Relaxed surfaces of ScPt2In2 (Pmmn)

Miller indices refer to the conventional cell with roughly a = 4.6 Å, b = 4.6 Å, c = 9.9 Å. A slab's termination, or an adsorbate's site, needn't be the most stable one. Unless it was free, the lattice is the bulk crystal's, which may come from another functional.

A (101) slab (8 In, 8 Pt and 4 Sc atoms), relaxed in r2SCAN:
20
Lattice="4.5536 0 0 0 10.7683 0 0 0 22.5112" pbc="T T F"
In 1.138 7.015 7.51
In 3.415 3.017 8.287
Pt 3.415 8.338 8.409
Pt 1.138 4.514 8.794
Sc 1.138 9.886 8.91
Sc 3.415 5.94 9.432
Pt 3.415 0.576 9.587
In 1.138 2.016 10.182
Pt 1.138 7.547 10.375
In 3.415 9.013 11.054
In 1.138 4.894 11.457
Pt 3.415 6.36 12.136
In 3.415 1.123 12.329
Pt 1.138 2.563 12.924
Sc 1.138 7.967 13.079
Sc 3.415 4.021 13.602
Pt 3.415 9.394 13.717
Pt 1.138 5.569 14.102
In 1.138 0.122 14.224
In 3.415 6.892 15.002

A (101) slab with H added as an adsorbate (1 H, 16 In, 16 Pt and 8 Sc atoms), relaxed in r2SCAN with the first 22 atoms held:
41
Lattice="9.1071 0 0 0 10.7683 0 0 0 22.5112" pbc="T T F"
In 1.138 7.015 6.26
In 5.692 7.015 6.26
In 3.415 3.017 7.037
In 7.969 3.017 7.037
Pt 3.415 8.338 7.159
Pt 7.969 8.338 7.159
Pt 1.138 4.514 7.544
Pt 5.692 4.514 7.544
Sc 1.138 9.886 7.66
Sc 5.692 9.886 7.66
Sc 3.415 5.94 8.182
Sc 7.969 5.94 8.182
Pt 3.415 0.576 8.337
Pt 7.969 0.576 8.337
In 1.138 2.016 8.932
In 5.692 2.016 8.932
Pt 1.138 7.547 9.125
Pt 5.692 7.547 9.125
In 3.415 9.013 9.804
In 7.969 9.013 9.804
In 1.138 4.894 10.207
In 5.692 4.894 10.207
Pt 3.406 6.365 10.884
Pt 7.977 6.365 10.884
In 3.37 1.16 11.066
In 8.014 1.16 11.066
Pt 5.692 2.574 11.655
Pt 1.138 2.609 11.821
Sc 1.138 8.023 11.822
Sc 5.692 8.008 11.828
Sc 3.459 4.054 12.39
Sc 7.925 4.054 12.39
Pt 3.418 9.439 12.454
Pt 7.966 9.439 12.454
In 5.692 0.166 12.935
Pt 1.138 5.594 12.866
Pt 5.692 5.626 12.854
In 1.138 0.136 12.992
H 1.138 3.698 13.205
In 3.395 6.956 13.734
In 7.989 6.956 13.734

A (101) slab with H added as an adsorbate (1 H, 16 In, 16 Pt and 8 Sc atoms), relaxed in r2SCAN with the first 22 atoms held:
41
Lattice="9.1071 0 0 0 10.7683 0 0 0 22.5112" pbc="T T F"
In 1.138 7.015 6.26
In 5.692 7.015 6.26
In 3.415 3.017 7.037
In 7.969 3.017 7.037
Pt 3.415 8.338 7.159
Pt 7.969 8.338 7.159
Pt 1.138 4.514 7.544
Pt 5.692 4.514 7.544
Sc 1.138 9.886 7.66
Sc 5.692 9.886 7.66
Sc 3.415 5.94 8.182
Sc 7.969 5.94 8.182
Pt 3.415 0.576 8.337
Pt 7.969 0.576 8.337
In 1.138 2.016 8.932
In 5.692 2.016 8.932
Pt 1.138 7.547 9.125
Pt 5.692 7.547 9.125
In 3.415 9.013 9.804
In 7.969 9.013 9.804
In 1.138 4.894 10.207
In 5.692 4.894 10.207
Pt 3.397 6.382 10.898
Pt 7.997 6.354 10.95
In 3.371 1.131 11.078
In 7.933 1.128 11.076
Pt 1.091 2.579 11.671
Pt 5.636 2.572 11.679
Sc 1.108 7.984 11.839
Sc 5.684 7.998 11.805
Sc 3.365 4.033 12.347
Sc 7.882 4.001 12.396
Pt 3.379 9.429 12.456
Pt 7.936 9.422 12.465
Pt 5.631 5.599 12.841
Pt 0.975 5.486 12.876
In 1.102 0.147 12.954
In 5.657 0.148 12.971
In 3.454 7.002 13.739
In 7.883 6.945 13.758
H 1.915 4.924 14.079

A (101) slab with S added as an adsorbate (16 In, 16 Pt, 1 S and 8 Sc atoms), relaxed in r2SCAN with the first 22 atoms held:
41
Lattice="9.1071 0 0 0 10.7683 0 0 0 22.5112" pbc="T T F"
In 1.138 7.015 6.26
In 5.692 7.015 6.26
In 3.415 3.017 7.037
In 7.969 3.017 7.037
Pt 3.415 8.338 7.159
Pt 7.969 8.338 7.159
Pt 1.138 4.514 7.544
Pt 5.692 4.514 7.544
Sc 1.138 9.886 7.66
Sc 5.692 9.886 7.66
Sc 3.415 5.94 8.182
Sc 7.969 5.94 8.182
Pt 3.415 0.576 8.337
Pt 7.969 0.576 8.337
In 1.138 2.016 8.932
In 5.692 2.016 8.932
Pt 1.138 7.547 9.125
Pt 5.692 7.547 9.125
In 3.415 9.013 9.804
In 7.969 9.013 9.804
In 1.138 4.894 10.207
In 5.692 4.894 10.207
Pt 3.39 6.358 10.904
Pt 7.994 6.358 10.904
In 3.457 1.197 11.03
In 7.926 1.197 11.03
Pt 1.138 2.505 11.609
Pt 5.692 2.661 11.756
Sc 5.692 8.04 11.806
Sc 1.138 8.158 11.78
Pt 3.443 9.531 12.444
Pt 7.941 9.531 12.444
Sc 3.353 4.053 12.547
Sc 8.031 4.053 12.547
Pt 5.692 5.612 12.832
Pt 1.138 5.824 12.853
In 1.138 0.158 13.031
In 5.692 0.236 13.014
In 3.452 7.063 13.71
In 7.932 7.063 13.71
S 1.138 3.491 13.852

A (101) slab with S added as an adsorbate (16 In, 16 Pt, 1 S and 8 Sc atoms), relaxed in r2SCAN with the first 22 atoms held:
41
Lattice="9.1071 0 0 0 10.7683 0 0 0 22.5112" pbc="T T F"
In 1.138 7.015 6.26
In 5.692 7.015 6.26
In 3.415 3.017 7.037
In 7.969 3.017 7.037
Pt 3.415 8.338 7.159
Pt 7.969 8.338 7.159
Pt 1.138 4.514 7.544
Pt 5.692 4.514 7.544
Sc 1.138 9.886 7.66
Sc 5.692 9.886 7.66
Sc 3.415 5.94 8.182
Sc 7.969 5.94 8.182
Pt 3.415 0.576 8.337
Pt 7.969 0.576 8.337
In 1.138 2.016 8.932
In 5.692 2.016 8.932
Pt 1.138 7.547 9.125
Pt 5.692 7.547 9.125
In 3.415 9.013 9.804
In 7.969 9.013 9.804
In 1.138 4.894 10.207
In 5.692 4.894 10.207
Pt 3.443 6.377 10.943
Pt 7.953 6.371 10.906
In 3.448 1.124 11.097
In 8.029 1.121 11.071
Pt 5.748 2.549 11.645
Pt 1.2 2.587 11.691
Sc 1.159 8.01 11.774
Sc 5.721 7.96 11.821
Sc 8.067 3.988 12.362
Sc 3.511 4.032 12.527
Pt 3.463 9.392 12.479
Pt 8.016 9.449 12.467
Pt 1.168 5.575 12.795
Pt 6.027 5.558 12.875
In 1.193 0.15 12.97
In 5.722 0.124 12.955
In 8.154 7.007 13.761
In 3.179 7.055 13.869
S 4.551 5.023 14.604

A (101) slab (12 In, 12 Pt and 6 Sc atoms), relaxed in r2SCAN:
30
Lattice="4.5536 0 0 0 10.7683 0 0 0 26.6222" pbc="T T F"
In 1.138 6.966 7.517
In 3.415 3.028 8.26
Pt 3.415 8.309 8.39
Sc 1.138 9.877 8.842
Pt 1.138 4.525 8.856
Pt 3.415 0.571 9.496
Sc 3.415 5.945 9.522
In 1.138 2.026 10.177
Pt 1.138 7.565 10.374
In 3.415 9.032 11.021
In 1.138 4.947 11.543
In 3.415 1.071 12.257
Pt 3.415 6.399 12.262
Pt 1.138 2.543 12.899
Sc 1.138 8.018 13.061
Sc 3.415 3.982 13.561
Pt 3.415 9.457 13.723
In 1.138 0.161 14.366
Pt 1.138 5.601 14.361
In 3.415 7.053 15.079
In 1.138 2.968 15.601
Pt 3.415 4.435 16.248
In 3.415 9.973 16.446
Pt 1.138 0.661 17.126
Sc 1.138 6.054 17.1
Sc 3.415 2.123 17.78
Pt 3.415 7.475 17.766
Pt 1.138 3.691 18.233
In 1.138 8.972 18.363
In 3.415 5.034 19.105

A (011) slab (12 In, 12 Pt and 6 Sc atoms), relaxed in r2SCAN:
30
Lattice="4.532 0 0 0 10.7774 0 0 0 26.6292" pbc="T T F"
Sc 3.399 4.82 7.742
In 1.133 8.778 8.204
Pt 1.133 3.474 8.362
In 3.399 1.81 8.647
Pt 3.399 7.336 8.847
Pt 1.133 0.511 9.477
In 1.133 5.937 9.532
In 3.399 9.815 10.18
Pt 3.399 4.191 10.368
Sc 1.133 2.786 10.966
Sc 3.399 6.82 11.543
In 1.133 10.705 12.232
Pt 1.133 5.383 12.258
Pt 3.399 9.244 12.909
In 3.399 3.712 13.099
In 1.133 7.832 13.531
Pt 1.133 2.3 13.72
In 3.399 0.838 14.397
Pt 3.399 6.16 14.372
Sc 1.133 4.723 15.087
Sc 3.399 8.758 15.663
Pt 1.133 7.352 16.261
In 1.133 1.728 16.449
In 3.399 5.607 17.097
Pt 3.399 0.255 17.152
Pt 1.133 4.207 17.782
In 1.133 9.733 17.982
Pt 3.399 8.07 18.267
In 3.399 2.766 18.425
Sc 1.133 6.723 18.888

A (010) slab (12 In, 12 Pt and 6 Sc atoms), relaxed in r2SCAN:
30
Lattice="4.532 0 0 0 9.7682 0 0 0 26.2839" pbc="T T F"
In 1.133 8.141 7.246
Sc 1.133 1.504 7.548
In 1.133 4.983 7.466
Pt 3.399 6.637 7.56
Pt 3.399 9.739 7.657
Pt 1.133 3.229 9.629
In 3.399 1.713 9.745
In 3.399 4.867 9.697
Sc 3.399 8.034 9.766
Pt 1.133 9.626 9.786
In 1.133 4.853 11.943
Pt 3.399 0.106 12.025
Sc 1.133 1.672 11.992
Pt 3.399 6.444 12.029
In 1.133 8.008 12.041
In 3.399 1.761 14.243
Pt 1.133 3.324 14.255
In 3.399 4.915 14.341
Sc 3.399 8.097 14.292
Pt 1.133 9.662 14.259
Pt 3.399 0.142 16.498
Sc 1.133 1.734 16.518
In 1.133 8.055 16.539
In 1.133 4.901 16.587
Pt 3.399 6.54 16.655
Pt 1.133 0.029 18.627
Pt 1.133 3.131 18.724
Sc 3.399 8.264 18.736
In 3.399 4.785 18.818
In 3.399 1.627 19.038

A (100) slab (12 In, 12 Pt and 6 Sc atoms), relaxed in r2SCAN:
30
Lattice="4.5536 0 0 0 9.7682 0 0 0 26.2299" pbc="T T F"
In 1.138 1.548 7.365
In 1.138 4.999 7.43
Sc 1.138 8.167 7.497
Pt 3.415 6.558 7.565
Pt 3.415 0.016 7.685
Pt 1.138 3.255 9.567
Sc 3.415 1.689 9.693
In 3.415 4.863 9.757
In 3.415 8.043 9.796
Pt 1.138 9.671 9.791
In 1.138 1.74 11.947
Pt 3.415 0.127 11.989
In 1.138 4.851 11.955
Pt 3.415 6.488 12.006
Sc 1.138 8.06 12.033
Sc 3.415 1.708 14.197
Pt 1.138 3.28 14.223
Pt 1.138 9.641 14.241
In 3.415 4.917 14.275
In 3.415 8.029 14.283
Pt 3.415 0.097 16.439
In 1.138 1.725 16.434
In 1.138 4.905 16.472
Sc 1.138 8.079 16.537
Pt 3.415 6.513 16.663
Pt 1.138 9.752 18.545
Sc 3.415 1.601 18.733
Pt 1.138 3.21 18.665
In 3.415 4.769 18.8
In 3.415 8.22 18.865

A (012) slab (16 In, 16 Pt and 8 Sc atoms), relaxed in r2SCAN:
40
Lattice="4.532 0 0 0 13.355 0 0 0 27.5469" pbc="T T F"
In 3.399 1.137 7.586
In 1.133 10.592 8.012
Pt 3.399 3.795 8.235
Sc 3.399 6.627 8.584
Pt 1.133 13.348 8.571
Sc 1.133 2.7 9.079
Pt 3.399 9.39 9.051
Pt 1.133 5.521 9.459
In 3.399 12.131 9.625
In 1.133 8.234 10.081
In 3.399 4.179 10.895
In 1.133 0.304 11.296
Pt 3.399 6.899 11.35
Pt 1.133 3.028 11.847
Sc 3.399 9.747 11.783
Sc 1.133 5.77 12.379
Pt 3.399 12.453 12.408
Pt 1.133 8.604 12.848
In 3.399 1.825 12.948
In 1.133 11.316 13.425
In 3.399 7.315 14.122
In 1.133 3.451 14.599
Pt 3.399 10.027 14.698
Pt 1.133 6.178 15.139
Sc 3.399 12.861 15.168
Pt 3.399 2.248 15.7
Sc 1.133 8.884 15.764
Pt 1.133 11.733 16.197
In 3.399 4.972 16.251
In 1.133 1.097 16.652
In 3.399 10.397 17.466
In 1.133 6.5 17.922
Pt 3.399 13.11 18.088
Sc 3.399 2.576 18.468
Pt 1.133 9.241 18.496
Pt 3.399 5.283 18.976
Sc 1.133 12.004 18.963
Pt 1.133 1.481 19.312
In 3.399 8.039 19.535
In 1.133 4.139 19.961

A (113) slab (20 In, 20 Pt and 10 Sc atoms), relaxed in r2SCAN:
50
Lattice="6.4245 0 0 -3.258 13.7215 0 0 0 24.2001" pbc="T T F"
In 3.245 2.364 7.362
In 3.273 11.525 7.45
In 3.266 6.934 7.458
In -0.079 11.456 7.45
Pt 1.712 0.113 7.608
Sc -0.067 6.862 7.629
Pt -1.595 9.154 7.6
Sc 0.106 2.45 7.711
Pt 1.708 4.675 7.744
Pt 4.774 4.647 7.795
Sc 3.269 0.106 9.703
Pt 1.629 11.54 9.663
In 0.029 0.07 9.757
Pt 4.823 2.302 9.83
Pt 1.599 6.989 9.771
In 0.015 9.25 9.768
In 3.183 9.225 9.776
Pt 1.667 2.463 10.03
In 0.023 4.738 9.977
Sc 3.232 4.726 9.957
In 0.013 11.541 11.905
Pt 1.703 0.087 11.96
Pt -1.608 9.319 12
Sc 3.233 11.603 11.967
In 3.217 7.036 12.1
In 0.041 7.058 12.1
Pt 4.813 0.286 12.241
Sc 0.025 2.491 12.233
Pt 4.866 4.774 12.2
In 3.245 2.553 12.295
Sc 0.026 9.367 14.243
In 3.235 9.356 14.223
Pt 1.591 11.631 14.17
In 0.063 0.302 14.443
In 3.243 4.844 14.433
In 0.075 4.869 14.424
Pt 1.659 7.105 14.429
Pt -1.565 11.792 14.371
Sc 3.247 0.266 14.498
Pt 1.629 2.554 14.537
Pt -1.516 9.446 16.405
Pt 1.55 9.419 16.456
Sc 3.152 11.644 16.489
Pt 4.804 0.26 16.592
Pt 4.853 4.94 16.6
Sc 3.325 7.232 16.571
In 3.337 2.638 16.75
In -0.008 7.16 16.743
In -0.015 2.569 16.75
In 0.013 11.73 16.838
